Relaxed structures from a DFT study of Si on Ge's site next to interstitial F in Ge (Fd-3m); at the measured lattice

They can include metastable forms, forms that only their symmetry keeps from distorting, and reference structures, such as a clean host or a free molecule. Many lattices were held, and may come from another functional. Learned potentials proposed many of the starting structures, and made any amorphous part.

A supercell with the defect (1 F, 215 Ge and 1 Si atoms, charge +1), relaxed in r2SCAN:
217
Lattice="-16.9712 0.0001 0 -0.0001 16.9732 0 0 0 -16.9735" pbc="T T T"
Ge -16.257 0.72 -16.259
Ge -10.578 0.737 -16.258
Ge -4.948 0.703 -16.267
Ge -13.432 3.54 -16.265
Ge -7.78 3.535 -16.264
Ge -2.126 3.532 -16.267
Ge -16.271 6.348 -16.27
Ge -4.983 6.333 -16.266
Ge -10.611 6.367 -16.267
Ge -2.195 9.121 -16.305
Ge -13.433 9.203 -16.284
Ge -7.783 9.19 -16.267
Ge -10.595 12.03 -16.259
Ge -4.967 12.016 -16.27
Ge -7.775 14.855 -16.265
Ge -2.112 14.853 -16.284
Ge -13.349 14.938 -16.236
Ge -15.853 12.434 -15.854
Ge -6.357 2.125 -14.855
Ge -14.848 4.948 -14.852
Ge -9.189 4.958 -14.855
Ge -3.535 4.952 -14.856
Ge -12.03 7.782 -14.857
Ge -6.363 7.781 -14.856
Ge -0.707 7.782 -14.877
Ge -3.532 10.609 -14.877
Ge -6.367 13.439 -14.852
Ge -3.533 16.257 -14.857
Ge -12.01 2.137 -14.849
Ge -0.706 2.129 -14.849
Ge -9.186 10.609 -14.849
Ge -11.987 13.457 -14.836
Ge -14.83 16.301 -14.836
Ge -9.177 16.278 -14.849
Ge -14.744 10.594 -14.743
Ge -0.721 13.543 -14.742
Ge -13.42 0.731 -13.421
Ge -7.767 0.715 -13.431
Ge -2.122 0.707 -13.441
Ge -16.265 3.539 -13.433
Ge -10.6 3.548 -13.431
Ge -4.948 3.537 -13.438
Ge -13.439 6.366 -13.439
Ge -7.777 6.367 -13.438
Ge -2.122 6.375 -13.445
Ge -16.283 9.2 -13.431
Ge -10.608 9.194 -13.441
Ge -4.94 9.193 -13.445
Ge -7.776 12.022 -13.433
Ge -2.115 12.004 -13.431
Ge -13.361 12.054 -13.361
Ge -4.95 14.848 -13.439
Ge -16.232 14.928 -13.359
Ge -10.584 14.867 -13.421
Ge -14.844 2.138 -12.013
Ge -9.187 2.128 -12.022
Ge -3.536 2.12 -12.029
Ge -12.018 4.96 -12.022
Ge -6.365 4.95 -12.029
Ge -0.707 4.959 -12.03
Ge -14.853 7.781 -12.03
Ge -9.194 7.779 -12.029
Ge -3.534 7.781 -12.026
Ge -11.977 10.605 -11.982
Ge -6.356 10.608 -12.03
Ge -0.703 10.612 -12.003
Ge -9.176 13.443 -12.013
Ge -3.534 13.435 -12.03
Ge -14.832 13.455 -11.988
Ge -12.01 16.278 -12.014
Ge -6.355 16.269 -12.022
Ge -0.712 16.311 -11.981
Ge -16.255 0.731 -10.583
Ge -10.598 0.716 -10.599
Ge -4.946 0.708 -10.607
Ge -13.43 3.548 -10.6
Ge -7.777 3.538 -10.607
Ge -2.122 3.534 -10.617
Ge -16.266 6.365 -10.609
Ge -10.607 6.37 -10.607
Ge -4.954 6.361 -10.616
Ge -13.439 9.195 -10.608
Ge -7.781 9.193 -10.617
Ge -2.127 9.189 -10.602
Ge -16.259 12.029 -10.594
Ge -10.584 12.032 -10.584
Ge -4.95 12.021 -10.609
Ge -2.121 14.848 -10.608
Ge -13.42 14.868 -10.584
Ge -7.767 14.857 -10.6
Ge -12.018 2.128 -9.19
Ge -6.364 2.12 -9.197
Ge -0.712 2.132 -9.186
Ge -3.541 4.943 -9.207
Ge -14.849 4.958 -9.191
Ge -9.194 4.951 -9.198
Ge -12.024 7.78 -9.196
Ge -6.372 7.774 -9.207
Ge -0.708 7.776 -9.195
Ge -14.845 10.609 -9.189
Ge -9.184 10.604 -9.187
Ge -3.539 10.608 -9.195
Ge -12.01 13.443 -9.179
Ge -6.357 13.438 -9.191
Ge -0.707 13.442 -9.189
Ge -14.845 16.278 -9.179
Ge -9.186 16.27 -9.19
Ge -3.535 16.264 -9.196
Ge -13.43 0.715 -7.767
Ge -7.776 0.708 -7.776
Ge -2.121 0.698 -7.779
Ge -16.261 3.53 -7.782
Ge -10.607 3.539 -7.776
Ge -4.953 3.53 -7.784
Ge -13.436 6.37 -7.776
Ge -7.785 6.362 -7.784
Ge -2.128 6.352 -7.793
Ge -16.266 9.189 -7.782
Ge -10.617 9.194 -7.779
Ge -4.963 9.188 -7.793
Ge -13.433 12.023 -7.775
Ge -7.786 12.026 -7.783
Ge -2.126 12.021 -7.782
Ge -16.264 14.854 -7.775
Ge -10.6 14.857 -7.767
Ge -4.946 14.851 -7.776
Ge -14.848 2.125 -6.358
Ge -9.194 2.121 -6.367
Ge -3.54 2.11 -6.373
Ge -6.373 4.942 -6.375
Ge -0.715 4.932 -6.385
Ge -12.024 4.952 -6.367
Ge -14.852 7.783 -6.364
Ge -9.205 7.775 -6.373
Ge -3.553 7.763 -6.391
Ge -12.027 10.61 -6.358
Ge -6.383 10.601 -6.386
Ge -0.715 10.601 -6.376
Ge -14.848 13.439 -6.368
Ge -9.19 13.439 -6.358
Ge -3.533 13.435 -6.364
Ge -12.017 16.27 -6.358
Ge -6.363 16.264 -6.367
Ge -0.706 16.26 -6.358
Ge -4.951 0.698 -4.951
Ge -7.784 3.53 -4.951
Ge -2.127 3.521 -4.961
Ge -16.264 6.329 -4.986
Ge -10.616 6.364 -4.951
Ge -4.962 6.353 -4.96
Ge -7.794 9.189 -4.961
Ge -2.143 9.173 -4.986
Ge -16.27 12.017 -4.964
Ge -4.988 12.024 -4.987
Ge -16.264 0.703 -4.947
Ge -10.606 0.709 -4.946
Ge -13.435 3.54 -4.947
Ge -13.445 9.197 -4.937
Ge -10.611 12.023 -4.947
Ge -13.438 14.849 -4.95
Ge -2.119 14.842 -4.937
Ge -7.775 14.852 -4.947
Ge -3.551 4.928 -3.552
Ge -0.743 7.711 -3.608
Ge -6.387 7.764 -3.552
Ge -3.606 10.573 -3.61
Ge -12.023 2.123 -3.539
Ge -6.37 2.111 -3.542
Ge -0.707 2.12 -3.541
Ge -9.204 4.945 -3.542
Ge -14.852 4.952 -3.536
Ge -12.025 7.783 -3.535
Ge -14.876 10.61 -3.531
Ge -9.194 10.609 -3.541
Ge -12.028 13.438 -3.534
Ge -6.363 13.435 -3.536
Ge -0.706 13.411 -3.53
Ge -14.85 16.259 -3.534
Ge -9.191 16.265 -3.539
Ge -3.532 16.262 -3.535
Ge -16.307 9.11 -2.203
Ge -2.208 11.978 -2.206
Ge -13.436 0.71 -2.121
Ge -7.778 0.699 -2.12
Ge -2.125 0.71 -2.124
Ge -16.266 3.532 -2.125
Ge -10.615 3.536 -2.12
Ge -4.962 3.522 -2.125
Ge -2.142 6.333 -2.139
Ge -13.447 6.377 -2.119
Ge -7.792 6.354 -2.125
Ge -10.604 9.191 -2.124
Ge -4.982 9.174 -2.14
Ge -13.433 12.01 -2.109
Ge -7.783 12.021 -2.125
Ge -4.938 14.841 -2.119
Ge -16.278 14.854 -2.109
Ge -10.605 14.851 -2.121
Si -1.005 10.312 -1.012
Ge -14.844 2.129 -0.709
Ge -9.181 2.134 -0.711
Ge -3.538 2.121 -0.709
Ge -6.379 4.936 -0.715
Ge -0.715 4.941 -0.717
Ge -12.027 4.96 -0.709
Ge -3.599 7.717 -0.739
Ge -14.878 7.784 -0.706
Ge -9.194 7.777 -0.709
Ge -12.002 10.615 -0.704
Ge -6.374 10.601 -0.717
Ge -9.186 13.443 -0.709
Ge -3.532 13.409 -0.707
Ge -14.732 13.555 -0.714
Ge -11.969 16.318 -0.714
Ge -6.355 16.26 -0.709
Ge -0.701 16.285 -0.703
F -0.012 11.313 -0.078
